Relaxed point defects in InLu3N4 (P2/c)

Each is one defect in a periodic cell, named by the atoms that it adds and removes. Nearby atoms may have rearranged, and its site needn't be the most stable one. Unless it was free, the lattice is the bulk crystal's, which may come from another functional.

One interstitial N atom (In8Lu24N33, charge -2, atomic moments summing to 0.8 μB), loosely relaxed in r2SCAN:
65
Lattice="-3.8432 6.6849 -5.4678 -3.8432 -6.6849 -5.4678 -11.535 0 0.0041" pbc="T T T"
Lu -16.833 -0.827 -9.576
Lu -11.022 -0.837 -9.569
In -13.906 0.881 -9.59
In -8.141 0.878 -9.56
N -10.082 -2.552 -8.225
N -15.825 -2.526 -8.214
N -7.18 -0.853 -8.22
N -12.899 -0.838 -8.229
N -15.858 0.816 -8.196
N -10.042 0.844 -8.235
N -12.944 2.54 -8.194
N -7.178 2.507 -8.155
In -14.821 -0.901 -7.098
Lu -9.085 2.504 -6.865
Lu -6.216 4.144 -6.852
Lu -14.878 -4.2 -6.786
Lu -9.153 -4.184 -6.784
Lu -6.292 -2.561 -6.841
Lu -12.011 -2.521 -6.801
In -9.109 -0.867 -6.828
Lu -6.217 0.743 -6.768
Lu -11.905 0.841 -6.84
Lu -14.837 2.408 -6.768
Lu -12.005 4.164 -6.828
N -13.912 -5.876 -5.457
N -8.142 -5.85 -5.452
N -11.059 -4.18 -5.472
N -5.279 -4.162 -5.494
N -13.827 -2.69 -5.455
N -5.765 -1.044 -5.482
N -11.048 -0.856 -5.48
N -13.502 1.104 -5.508
N -5.291 2.518 -5.458
N -10.963 2.588 -5.491
N -11.058 5.841 -5.456
N -8.247 -2.594 -5.435
N -8.188 0.845 -5.449
N -8.132 4.136 -5.416
N -13.923 4.162 -5.418
N -5.279 5.837 -5.439
N -3.688 -0.395 -5.171
Lu -4.344 -2.357 -4.186
Lu -13.123 -0.751 -4.197
Lu -12.984 -4.178 -4.055
Lu -7.192 -4.172 -4.1
Lu -10.138 -2.493 -4.061
Lu -7.312 -0.854 -4.078
In -10.126 0.844 -4.093
Lu -12.914 2.53 -4.081
Lu -7.235 2.502 -4.091
Lu -10.058 4.165 -4.135
Lu -4.317 4.206 -4.111
In -4.452 1.028 -3.933
N -12.013 -2.563 -2.73
N -6.263 -2.529 -2.733
N -9.174 -0.852 -2.688
N -12.037 0.825 -2.712
N -6.311 0.827 -2.695
N -9.124 2.522 -2.703
N -3.379 2.506 -2.704
N -3.316 -0.897 -2.548
In -11.08 -0.881 -1.372
In -5.265 -0.885 -1.35
Lu -2.383 0.78 -1.36
Lu -8.187 0.817 -1.345

One interstitial Lu atom (In8Lu25N32, charge +3), loosely relaxed in r2SCAN:
65
Lattice="-3.8432 6.6849 -5.4678 -3.8432 -6.6849 -5.4678 -11.535 0 0.0041" pbc="T T T"
Lu -11.055 -0.848 -9.564
In -13.925 0.758 -9.583
Lu -16.752 -0.84 -9.494
In -8.205 0.899 -9.452
N -15.854 -2.552 -8.245
N -10.098 -2.563 -8.206
N -12.952 -0.856 -8.193
N -7.187 -0.847 -8.222
N -15.873 0.844 -8.221
N -10.118 0.814 -8.168
N -12.948 2.466 -8.195
N -7.196 2.552 -8.2
Lu -9.112 -4.31 -6.901
Lu -14.92 -4.228 -6.874
Lu -12.014 -2.53 -6.853
Lu -6.246 -2.535 -6.851
In -14.953 -0.87 -6.915
Lu -6.237 0.822 -6.855
Lu -14.908 2.496 -6.858
Lu -9.101 2.56 -6.921
Lu -12.017 4.169 -6.868
Lu -6.232 4.183 -6.868
In -9.121 -0.891 -6.846
Lu -12.003 0.8 -6.837
In -14.934 5.811 -6.15
N -11.073 -4.229 -5.551
N -8.159 -5.888 -5.475
N -5.301 -4.191 -5.502
N -13.982 -2.584 -5.498
N -8.141 -2.596 -5.494
N -5.315 -0.855 -5.502
N -13.971 0.868 -5.528
N -8.096 0.853 -5.542
N -11.062 2.588 -5.544
N -5.29 2.551 -5.518
N -8.157 4.137 -5.464
N -11.083 5.832 -5.487
N -13.908 -5.837 -5.429
N -11.081 -0.859 -5.424
N -13.918 4.11 -5.391
N -5.366 5.826 -5.397
In -9.811 1.325 -4.373
Lu -9.932 -2.897 -4.278
Lu -13.429 -0.841 -4.305
Lu -7.165 -4.261 -4.125
Lu -12.993 -4.199 -4.127
Lu -4.411 -2.55 -4.147
Lu -7.219 -0.855 -4.145
In -4.412 0.864 -4.145
Lu -12.977 2.489 -4.114
Lu -7.141 2.54 -4.129
Lu -10.073 4.273 -4.128
Lu -4.343 4.12 -4.002
Lu -11.013 -0.741 -3.295
N -6.261 -2.566 -2.802
N -12.031 -2.542 -2.789
N -9.01 -0.89 -2.754
N -3.425 -0.855 -2.76
N -6.295 0.819 -2.774
N -12.156 0.899 -2.724
N -3.378 2.503 -2.718
N -9.11 2.561 -2.738
In -5.297 -0.876 -1.399
Lu -8.174 0.779 -1.411
Lu -2.426 0.792 -1.387

One interstitial Lu atom (In8Lu25N32, charge +2, atomic moments summing to 0.8 μB), loosely relaxed in r2SCAN:
65
Lattice="-3.8432 6.6849 -5.4678 -3.8432 -6.6849 -5.4678 -11.535 0 0.0041" pbc="T T T"
Lu -11.076 -0.849 -9.56
In -13.935 0.776 -9.585
Lu -16.745 -0.843 -9.49
In -8.216 0.911 -9.43
N -15.845 -2.553 -8.235
N -10.113 -2.574 -8.198
N -12.961 -0.857 -8.194
N -7.186 -0.849 -8.216
N -15.86 0.84 -8.21
N -10.127 0.823 -8.162
N -12.962 2.493 -8.205
N -7.199 2.559 -8.196
Lu -9.118 -4.317 -6.902
Lu -14.921 -4.248 -6.874
Lu -12.022 -2.541 -6.869
Lu -6.246 -2.538 -6.853
In -14.942 -0.871 -6.906
Lu -6.228 0.829 -6.862
Lu -14.904 2.519 -6.863
Lu -9.103 2.576 -6.923
Lu -12.033 4.184 -6.88
Lu -6.215 4.19 -6.872
In -9.129 -0.893 -6.844
Lu -12.011 0.817 -6.843
In -14.953 5.819 -6.059
N -11.066 -4.227 -5.567
N -8.084 0.856 -5.566
N -11.066 2.598 -5.564
N -8.169 -5.889 -5.475
N -5.297 -4.194 -5.501
N -13.983 -2.579 -5.509
N -8.142 -2.601 -5.509
N -5.294 -0.855 -5.514
N -13.967 0.857 -5.536
N -5.287 2.553 -5.518
N -8.166 4.137 -5.464
N -11.085 5.832 -5.49
N -13.886 -5.82 -5.376
N -11.091 -0.859 -5.398
N -13.92 4.092 -5.345
N -5.41 5.817 -5.329
In -9.841 1.272 -4.408
Lu -9.972 -2.847 -4.294
Lu -13.361 -0.855 -4.308
Lu -4.394 -2.542 -4.154
Lu -7.202 -0.852 -4.164
Lu -7.178 -4.252 -4.131
Lu -12.992 -4.2 -4.134
In -4.385 0.859 -4.148
Lu -12.981 2.495 -4.121
Lu -7.15 2.529 -4.136
Lu -10.089 4.259 -4.132
Lu -4.35 4.112 -3.988
Lu -10.992 -0.732 -3.16
N -12.048 -2.589 -2.873
N -6.253 -2.563 -2.81
N -8.948 -0.892 -2.814
N -3.399 -0.86 -2.762
N -6.281 0.813 -2.782
N -12.181 0.932 -2.778
N -9.125 2.533 -2.752
N -3.381 2.493 -2.704
In -5.291 -0.876 -1.404
Lu -8.183 0.771 -1.415
Lu -2.406 0.788 -1.391

One interstitial In atom (In9Lu24N32, charge +3), relaxed in r2SCAN:
65
Lattice="-3.8432 6.6849 -5.4678 -3.8432 -6.6849 -5.4678 -11.535 0 0.0041" pbc="T T T"
Lu -11.392 -0.781 -9.769
Lu -16.766 -0.794 -9.636
In -13.964 0.922 -9.62
In -8.999 -0.595 -8.643
N -15.825 -2.493 -8.279
N -10.052 -2.456 -8.286
N -6.999 -0.853 -8.258
N -12.98 -0.792 -8.239
N -15.858 0.876 -8.249
N -10.238 0.982 -8.215
N -12.956 2.575 -8.192
N -7.165 2.596 -8.226
Lu -14.831 -4.056 -6.935
Lu -9.1 -4.124 -6.87
Lu -6.202 -2.465 -6.879
Lu -11.974 -2.439 -6.876
In -14.868 -0.813 -6.872
Lu -6.205 0.848 -6.892
Lu -12.026 0.86 -6.855
Lu -14.854 2.446 -6.895
Lu -9.12 2.53 -6.882
Lu -11.981 4.222 -6.858
Lu -6.217 4.21 -6.869
In -9.151 -0.822 -6.121
N -13.819 -5.773 -5.56
N -5.262 -4.042 -5.557
N -5.274 2.536 -5.562
N -8.156 -5.757 -5.535
N -11.021 -4.073 -5.527
N -13.892 -2.488 -5.467
N -5.273 -0.787 -5.496
N -13.899 0.867 -5.476
N -8.101 0.91 -5.462
N -11.034 2.567 -5.511
N -13.875 4.154 -5.505
N -8.167 4.171 -5.508
N -11.033 5.898 -5.521
N -8.11 -2.509 -5.414
N -11.12 -0.794 -5.413
N -5.266 5.914 -5.392
In -4.025 -5.343 -4.419
Lu -4.162 3.917 -4.281
Lu -10.124 4.211 -4.161
Lu -12.881 -4.099 -4.14
Lu -7.19 -4.119 -4.132
Lu -4.277 -2.364 -4.14
Lu -12.95 -0.783 -4.098
In -4.28 0.841 -4.126
Lu -12.907 2.503 -4.133
Lu -7.189 2.552 -4.149
Lu -10.088 -2.511 -4.003
Lu -7.092 -0.774 -4.041
In -10.103 0.977 -3.994
N -6.21 -2.485 -2.787
N -9.078 -0.779 -2.781
N -6.224 0.918 -2.768
N -11.994 -2.5 -2.746
N -3.302 -0.798 -2.734
N -12.005 0.88 -2.707
N -3.309 2.55 -2.739
N -9.081 2.619 -2.747
In -11.009 -0.826 -1.381
In -5.293 -0.802 -1.446
Lu -8.12 0.885 -1.404
Lu -2.366 0.873 -1.388

One interstitial In atom (In9Lu24N32, charge +1), loosely relaxed in r2SCAN:
65
Lattice="-3.8432 6.6849 -5.4678 -3.8432 -6.6849 -5.4678 -11.535 0 0.0041" pbc="T T T"
In -13.83 1.026 -9.805
Lu -16.985 -0.811 -9.688
Lu -10.985 -0.84 -9.585
In -8.167 0.844 -9.549
N -12.767 -0.91 -8.384
N -16.053 0.914 -8.366
N -15.875 -2.56 -8.339
N -10.078 -2.541 -8.209
N -7.183 -0.853 -8.174
N -10.108 0.81 -8.182
N -12.996 2.477 -8.168
N -7.213 2.486 -8.092
In -14.814 -0.744 -7.974
Lu -14.896 -4.126 -6.797
Lu -9.127 -4.105 -6.803
Lu -12.035 -2.484 -6.817
Lu -6.22 -2.48 -6.782
In -9.131 -0.864 -6.802
Lu -12.033 0.78 -6.809
Lu -6.237 0.785 -6.796
Lu -14.9 2.414 -6.797
Lu -9.13 2.385 -6.798
Lu -6.227 4.148 -6.789
Lu -12.027 4.151 -6.809
In -14.967 -0.768 -5.637
N -13.957 -5.814 -5.486
N -8.108 -5.825 -5.5
N -11.066 -4.096 -5.499
N -11.057 2.483 -5.505
N -8.119 4.092 -5.468
N -5.273 5.834 -5.461
N -5.289 -4.137 -5.443
N -8.174 -2.541 -5.389
N -11.08 -0.853 -5.429
N -8.162 0.807 -5.413
N -5.269 2.482 -5.433
N -13.963 4.117 -5.449
N -11.057 5.861 -5.431
N -13.903 -2.57 -5.255
N -5.479 -0.894 -5.219
N -13.776 0.915 -5.193
Lu -10.008 4.049 -4.239
Lu -12.99 -4.157 -4.071
Lu -7.208 -4.198 -4.062
Lu -10.089 -2.493 -4.058
In -10.092 0.843 -4.053
Lu -12.954 2.533 -4.059
Lu -7.203 2.487 -4.068
Lu -4.323 4.192 -4.076
Lu -7.269 -0.841 -4.019
Lu -4.403 -2.632 -3.889
Lu -12.808 -0.813 -3.901
In -4.416 1.023 -3.812
N -11.981 -2.567 -2.672
N -6.29 -2.598 -2.665
N -9.136 -0.852 -2.67
N -3.352 -0.828 -2.703
N -9.129 2.548 -2.691
N -11.983 0.867 -2.636
N -6.302 0.859 -2.634
N -3.351 2.594 -2.63
In -11.051 -0.861 -1.329
In -5.282 -0.883 -1.335
Lu -8.196 0.844 -1.344
Lu -2.379 0.846 -1.327

One interstitial In atom (In9Lu24N32, charge +2, atomic moments summing to 0.9 μB), loosely relaxed in r2SCAN:
65
Lattice="-3.8432 6.6849 -5.4678 -3.8432 -6.6849 -5.4678 -11.535 0 0.0041" pbc="T T T"
In -13.807 1.049 -9.793
Lu -17.021 -0.824 -9.686
Lu -11 -0.841 -9.579
In -8.185 0.838 -9.549
N -15.885 -2.575 -8.297
N -12.769 -0.886 -8.301
N -16.026 0.93 -8.257
N -10.079 -2.545 -8.207
N -7.196 -0.847 -8.177
N -10.102 0.815 -8.186
N -12.983 2.499 -8.167
N -7.214 2.5 -8.099
In -14.821 -0.757 -8.022
Lu -14.897 -4.145 -6.796
Lu -9.127 -4.106 -6.802
Lu -12.023 -2.494 -6.81
Lu -6.231 -2.49 -6.789
In -9.129 -0.868 -6.801
Lu -12.004 0.788 -6.815
Lu -6.26 0.792 -6.786
Lu -14.899 2.447 -6.798
Lu -9.129 2.381 -6.798
Lu -12.022 4.151 -6.809
Lu -6.231 4.151 -6.789
In -14.966 -0.777 -5.614
N -13.95 -5.817 -5.466
N -8.105 -5.834 -5.499
N -11.064 -4.105 -5.485
N -11.052 2.496 -5.496
N -8.127 4.105 -5.458
N -5.288 5.835 -5.468
N -5.293 -4.143 -5.45
N -8.17 -2.545 -5.392
N -11.063 -0.848 -5.423
N -8.161 0.811 -5.408
N -5.28 2.501 -5.431
N -13.955 4.129 -5.439
N -11.052 5.871 -5.357
N -13.897 -2.579 -5.299
N -5.479 -0.878 -5.294
N -13.79 0.928 -5.325
Lu -10.005 4.011 -4.236
Lu -12.984 -4.17 -4.066
Lu -7.206 -4.196 -4.067
Lu -10.073 -2.489 -4.062
In -10.076 0.833 -4.051
Lu -12.968 2.514 -4.061
Lu -7.204 2.486 -4.061
Lu -4.341 4.193 -4.075
Lu -7.254 -0.842 -4.019
Lu -4.402 -2.659 -3.894
Lu -12.783 -0.826 -3.909
In -4.439 1.035 -3.82
N -3.356 -0.817 -2.767
N -11.99 -2.554 -2.688
N -6.28 -2.583 -2.672
N -9.122 -0.854 -2.661
N -11.997 0.864 -2.659
N -9.124 2.54 -2.681
N -6.304 0.847 -2.629
N -3.353 2.582 -2.647
In -11.053 -0.86 -1.331
In -5.283 -0.883 -1.331
Lu -8.187 0.836 -1.333
Lu -2.386 0.837 -1.331

N in place of one Lu atom (In8Lu23N33, charge +2), loosely relaxed in r2SCAN:
64
Lattice="-3.8432 6.6849 -5.4678 -3.8432 -6.6849 -5.4678 -11.535 0 0.0041" pbc="T T T"
Lu -11.069 -0.827 -9.59
In -14.029 0.93 -9.608
Lu -16.746 -0.828 -9.498
In -8.332 0.891 -9.43
N -10.074 -2.528 -8.256
N -15.86 -2.54 -8.217
N -12.959 -0.892 -8.151
N -7.168 -0.806 -8.246
N -10.185 0.824 -8.166
N -12.989 2.539 -8.191
N -15.831 0.768 -8.146
N -7.381 2.527 -8.087
Lu -15.015 -4.202 -7.042
Lu -9.057 -4.199 -6.881
Lu -11.867 -2.531 -6.908
In -14.929 -0.731 -6.891
Lu -6.263 0.883 -6.949
Lu -14.963 2.487 -6.94
Lu -6.256 4.116 -6.929
Lu -6.254 -2.488 -6.826
In -9.129 -0.862 -6.81
Lu -12.048 0.796 -6.832
Lu -9.192 2.469 -6.777
Lu -12.04 4.204 -6.837
N -10.895 -4.137 -5.621
N -8.119 -5.855 -5.483
N -5.201 -4.159 -5.5
N -8.134 -2.524 -5.451
N -11.104 -0.876 -5.457
N -5.25 -0.873 -5.456
N -8.163 0.826 -5.46
N -11.098 2.541 -5.467
N -5.293 2.541 -5.522
N -11.097 5.876 -5.458
N -13.92 0.792 -5.44
N -13.911 4.205 -5.428
N -8.178 4.159 -5.426
N -5.254 5.907 -5.446
N -13.631 -5.358 -5.12
N -13.685 -3.003 -5.072
N -13.503 -4.178 -5.034
Lu -13.04 2.506 -4.181
Lu -7.164 2.501 -4.17
Lu -7.281 -4.189 -4.085
Lu -10.166 -2.556 -4.131
Lu -7.23 -0.831 -4.134
In -10.068 0.84 -4.101
In -4.32 0.832 -4.138
Lu -10.066 4.204 -4.11
Lu -4.314 4.223 -4.131
Lu -4.428 -2.536 -3.998
Lu -12.906 -0.813 -4.015
N -6.276 -2.528 -2.757
N -3.31 -0.868 -2.769
N -6.238 0.826 -2.759
N -11.977 -2.457 -2.695
N -9.119 -0.777 -2.695
N -12.024 0.845 -2.734
N -3.322 2.551 -2.733
N -9.144 2.539 -2.649
In -11.091 -0.976 -1.415
In -5.271 -0.866 -1.358
Lu -2.425 0.812 -1.362
Lu -8.015 0.86 -1.431

N in place of one Lu atom (In8Lu23N33, charge -2, atomic moments summing to 1.4 μB), loosely relaxed in r2SCAN:
64
Lattice="-3.8432 6.6849 -5.4678 -3.8432 -6.6849 -5.4678 -11.535 0 0.0041" pbc="T T T"
In -8.19 0.735 -9.694
Lu -11.066 -0.836 -9.574
Lu -16.806 -0.746 -9.581
In -14.002 0.908 -9.591
N -15.855 -2.557 -8.265
N -10.062 -2.543 -8.261
N -12.899 -0.837 -8.261
N -7.168 -0.818 -8.229
N -10.1 0.828 -8.213
N -12.959 2.536 -8.198
N -15.778 0.695 -8.094
N -7.398 2.428 -8.128
Lu -9.092 -4.202 -6.862
Lu -6.213 -2.506 -6.868
In -14.843 -0.853 -6.886
Lu -14.919 2.504 -6.921
Lu -14.848 -4.189 -6.784
Lu -12.008 -2.546 -6.794
In -9.118 -0.861 -6.849
Lu -12.046 0.803 -6.845
Lu -6.161 0.791 -6.839
Lu -9.2 2.477 -6.783
Lu -12.028 4.202 -6.843
Lu -6.164 4.224 -6.842
N -13.996 -5.978 -5.581
N -10.931 -4.145 -5.586
N -13.995 -2.368 -5.607
N -8.106 -5.844 -5.498
N -5.258 -4.156 -5.487
N -8.116 -2.539 -5.471
N -11.058 -0.856 -5.48
N -5.334 -0.848 -5.469
N -8.142 0.839 -5.481
N -13.88 0.874 -5.467
N -11.047 2.532 -5.507
N -5.29 2.538 -5.543
N -8.155 4.136 -5.469
N -5.341 5.823 -5.475
N -11.064 5.857 -5.477
N -13.897 4.128 -5.434
Lu -4.284 -2.451 -4.179
Lu -7.19 -4.184 -4.113
Lu -10.126 -2.543 -4.123
Lu -12.947 -0.914 -4.11
Lu -7.211 -0.828 -4.104
In -10.094 0.831 -4.071
In -4.275 0.847 -4.143
Lu -12.951 2.505 -4.123
Lu -7.197 2.5 -4.114
Lu -10.099 4.21 -4.081
Lu -4.284 4.181 -4.135
N -2.45 -3.92 -3.26
N -6.232 -2.538 -2.763
N -3.316 -0.869 -2.755
N -9.023 -0.829 -2.767
N -6.217 0.838 -2.769
N -12.044 0.877 -2.763
N -9.107 2.532 -2.705
N -3.328 2.539 -2.739
N -11.855 -2.345 -2.643
In -5.273 -0.85 -1.382
In -10.98 -0.843 -1.404
Lu -2.371 0.829 -1.414
Lu -8.166 0.87 -1.308

N in place of one Lu atom (In8Lu23N33, charge -4), relaxed in r2SCAN:
64
Lattice="-3.8432 6.6849 -5.4678 -3.8432 -6.6849 -5.4678 -11.535 0 0.0041" pbc="T T T"
In -8.158 0.795 -9.657
Lu -11.056 -0.84 -9.59
Lu -16.795 -0.738 -9.585
In -13.989 0.898 -9.592
N -6.217 2.71 -8.544
N -15.861 -2.564 -8.266
N -10.054 -2.535 -8.261
N -12.896 -0.847 -8.258
N -7.161 -0.804 -8.238
N -10.161 0.817 -8.209
N -12.96 2.539 -8.209
N -15.712 0.654 -8.112
N -7.523 2.479 -8.04
Lu -6.205 0.935 -6.991
Lu -14.965 2.518 -6.964
Lu -9.075 -4.193 -6.879
Lu -6.184 -2.469 -6.857
In -14.86 -0.862 -6.855
In -9.116 -0.839 -6.852
Lu -6.243 4.145 -6.893
Lu -12.032 4.201 -6.856
Lu -14.84 -4.187 -6.795
Lu -12.007 -2.541 -6.803
Lu -12.062 0.805 -6.846
Lu -9.208 2.478 -6.794
N -13.973 -5.967 -5.596
N -10.912 -4.144 -5.598
N -13.97 -2.386 -5.625
N -8.111 -5.844 -5.504
N -5.251 -4.162 -5.496
N -8.103 -2.531 -5.484
N -11.062 -0.86 -5.484
N -5.298 -0.843 -5.477
N -13.889 0.869 -5.461
N -11.089 2.529 -5.48
N -5.289 2.537 -5.503
N -5.308 5.85 -5.46
N -11.062 5.855 -5.488
N -8.188 0.83 -5.448
N -13.907 4.131 -5.438
N -8.189 4.149 -5.425
In -4.287 0.818 -4.181
Lu -4.29 4.186 -4.158
Lu -7.183 -4.182 -4.113
Lu -4.186 -2.588 -4.102
Lu -10.11 -2.527 -4.132
Lu -12.951 -0.956 -4.097
Lu -7.163 -0.829 -4.133
In -10.099 0.823 -4.074
Lu -12.969 2.503 -4.125
Lu -7.196 2.495 -4.128
Lu -10.098 4.204 -4.09
N -6.279 -2.528 -2.758
N -3.33 -0.859 -2.751
N -9.012 -0.822 -2.772
N -6.216 0.841 -2.769
N -12.048 0.873 -2.763
N -11.807 -2.321 -2.663
N -9.104 2.533 -2.703
N -3.326 2.543 -2.731
In -5.277 -0.858 -1.396
In -10.999 -0.835 -1.38
Lu -2.365 0.813 -1.416
Lu -8.158 0.867 -1.324

N in place of one Lu atom (In8Lu23N33, charge +1, atomic moments summing to 0.8 μB), loosely relaxed in r2SCAN:
64
Lattice="-3.8432 6.6849 -5.4678 -3.8432 -6.6849 -5.4678 -11.535 0 0.0041" pbc="T T T"
Lu -11.066 -0.828 -9.582
In -14.022 0.928 -9.599
Lu -16.768 -0.767 -9.524
In -8.283 0.902 -9.457
N -15.857 -2.533 -8.212
N -10.08 -2.53 -8.249
N -7.169 -0.796 -8.244
N -10.176 0.825 -8.174
N -12.992 2.538 -8.181
N -12.95 -0.892 -8.149
N -15.825 0.765 -8.134
N -7.382 2.529 -8.077
Lu -14.981 -4.205 -6.972
Lu -9.067 -4.197 -6.886
Lu -11.908 -2.539 -6.87
In -14.933 -0.752 -6.89
Lu -6.254 0.889 -6.934
Lu -14.971 2.488 -6.938
Lu -6.254 4.115 -6.921
Lu -6.244 -2.486 -6.836
In -9.135 -0.859 -6.813
Lu -12.047 0.802 -6.827
Lu -9.193 2.474 -6.785
Lu -12.037 4.201 -6.831
N -10.886 -4.142 -5.609
N -8.129 -5.86 -5.484
N -5.263 -4.157 -5.499
N -8.139 -2.52 -5.457
N -11.1 -0.874 -5.456
N -5.258 -0.872 -5.451
N -8.163 0.823 -5.46
N -11.104 2.542 -5.464
N -5.294 2.544 -5.515
N -11.094 5.874 -5.459
N -13.915 0.788 -5.434
N -13.91 4.207 -5.421
N -8.18 4.16 -5.429
N -5.263 5.898 -5.445
N -13.714 -5.357 -5.235
N -13.782 -3.017 -5.22
N -13.308 -4.179 -4.96
Lu -13.023 2.507 -4.156
Lu -7.185 2.503 -4.151
Lu -7.264 -4.185 -4.095
Lu -10.155 -2.548 -4.12
Lu -7.212 -0.833 -4.126
In -10.076 0.84 -4.094
In -4.315 0.832 -4.139
Lu -10.079 4.213 -4.101
Lu -4.312 4.223 -4.128
Lu -4.385 -2.556 -4.021
Lu -12.925 -0.862 -4.032
N -6.277 -2.532 -2.759
N -3.319 -0.872 -2.766
N -6.244 0.831 -2.76
N -11.97 -2.457 -2.689
N -9.106 -0.782 -2.695
N -12.024 0.83 -2.726
N -9.138 2.537 -2.68
N -3.329 2.549 -2.733
In -11.096 -0.956 -1.414
In -5.276 -0.863 -1.364
Lu -2.415 0.812 -1.363
Lu -8.048 0.869 -1.404

N in place of one Lu atom (In8Lu23N33, charge -1, atomic moments summing to 0.7 μB), loosely relaxed in r2SCAN:
64
Lattice="-3.8432 6.6849 -5.4678 -3.8432 -6.6849 -5.4678 -11.535 0 0.0041" pbc="T T T"
In -8.209 0.7 -9.715
Lu -16.811 -0.754 -9.573
Lu -11.073 -0.831 -9.564
In -14.01 0.917 -9.594
N -15.848 -2.557 -8.251
N -10.066 -2.538 -8.251
N -12.908 -0.848 -8.241
N -7.173 -0.82 -8.23
N -10.073 0.839 -8.21
N -12.957 2.531 -8.197
N -7.261 2.471 -8.207
N -15.797 0.716 -8.091
Lu -9.096 -4.201 -6.862
Lu -6.23 -2.52 -6.877
In -14.837 -0.857 -6.888
Lu -14.903 2.5 -6.903
Lu -14.85 -4.195 -6.778
Lu -12.004 -2.557 -6.792
In -9.121 -0.861 -6.848
Lu -6.153 0.745 -6.796
Lu -12.04 0.804 -6.843
Lu -9.194 2.491 -6.78
Lu -12.033 4.195 -6.836
Lu -6.163 4.258 -6.816
N -14.002 -5.985 -5.575
N -10.933 -4.149 -5.584
N -14.007 -2.395 -5.561
N -5.288 2.536 -5.553
N -8.113 -5.844 -5.493
N -5.25 -4.158 -5.481
N -8.125 -2.539 -5.468
N -11.062 -0.858 -5.471
N -5.347 -0.847 -5.474
N -13.88 0.861 -5.465
N -8.117 0.852 -5.506
N -11.029 2.533 -5.518
N -8.153 4.137 -5.469
N -5.358 5.815 -5.469
N -11.072 5.861 -5.474
N -13.893 4.123 -5.427
Lu -4.342 -2.374 -4.206
Lu -7.182 -4.181 -4.116
Lu -10.125 -2.552 -4.123
Lu -12.951 -0.899 -4.1
Lu -7.239 -0.825 -4.105
In -10.106 0.84 -4.074
In -4.275 0.865 -4.13
Lu -12.945 2.501 -4.119
Lu -7.188 2.509 -4.116
Lu -10.102 4.209 -4.079
Lu -4.293 4.175 -4.129
N -2.408 -3.916 -3.377
N -6.21 -2.544 -2.765
N -3.319 -0.869 -2.751
N -9.037 -0.836 -2.767
N -6.22 0.832 -2.77
N -12.043 0.869 -2.754
N -9.113 2.527 -2.712
N -3.329 2.535 -2.741
N -11.887 -2.378 -2.637
In -10.975 -0.856 -1.408
In -5.277 -0.846 -1.371
Lu -2.385 0.834 -1.408
Lu -8.166 0.877 -1.314

N in place of one Lu atom (In8Lu23N33, charge -3, atomic moments summing to 0.8 μB), loosely relaxed in r2SCAN:
64
Lattice="-3.8432 6.6849 -5.4678 -3.8432 -6.6849 -5.4678 -11.535 0 0.0041" pbc="T T T"
In -8.187 0.749 -9.693
Lu -16.797 -0.751 -9.582
Lu -11.062 -0.832 -9.574
In -13.995 0.903 -9.593
N -6.281 2.747 -8.531
N -15.854 -2.566 -8.274
N -10.058 -2.537 -8.262
N -12.889 -0.85 -8.264
N -7.165 -0.82 -8.239
N -10.13 0.824 -8.214
N -12.96 2.537 -8.204
N -15.733 0.662 -8.11
N -7.533 2.39 -8.138
Lu -6.202 0.904 -6.957
Lu -9.086 -4.196 -6.873
Lu -6.189 -2.471 -6.852
In -14.864 -0.863 -6.862
Lu -14.937 2.507 -6.942
Lu -12.025 4.203 -6.856
Lu -14.843 -4.188 -6.796
Lu -12.01 -2.546 -6.8
In -9.114 -0.847 -6.848
Lu -12.059 0.802 -6.845
Lu -9.216 2.474 -6.787
Lu -6.162 4.23 -6.845
N -13.983 -5.965 -5.577
N -10.921 -4.141 -5.589
N -13.98 -2.384 -5.615
N -8.106 -5.842 -5.498
N -5.258 -4.161 -5.502
N -8.11 -2.53 -5.479
N -11.065 -0.862 -5.482
N -5.307 -0.839 -5.478
N -8.168 0.837 -5.456
N -13.883 0.873 -5.468
N -11.067 2.525 -5.494
N -5.289 2.54 -5.52
N -8.154 4.135 -5.473
N -5.327 5.832 -5.472
N -11.062 5.854 -5.483
N -13.903 4.13 -5.437
In -4.29 0.823 -4.173
Lu -7.185 -4.176 -4.115
Lu -4.207 -2.551 -4.109
Lu -10.115 -2.533 -4.126
Lu -12.949 -0.93 -4.107
Lu -7.174 -0.827 -4.125
In -10.09 0.825 -4.074
Lu -12.961 2.503 -4.124
Lu -7.193 2.495 -4.123
Lu -10.099 4.21 -4.082
Lu -4.281 4.177 -4.133
N -6.269 -2.523 -2.756
N -9.019 -0.821 -2.768
N -6.219 0.84 -2.765
N -12.044 0.874 -2.763
N -3.324 -0.859 -2.746
N -9.105 2.533 -2.708
N -3.328 2.54 -2.736
N -11.834 -2.33 -2.649
In -5.274 -0.852 -1.391
In -10.974 -0.836 -1.398
Lu -2.374 0.837 -1.423
Lu -8.159 0.873 -1.316
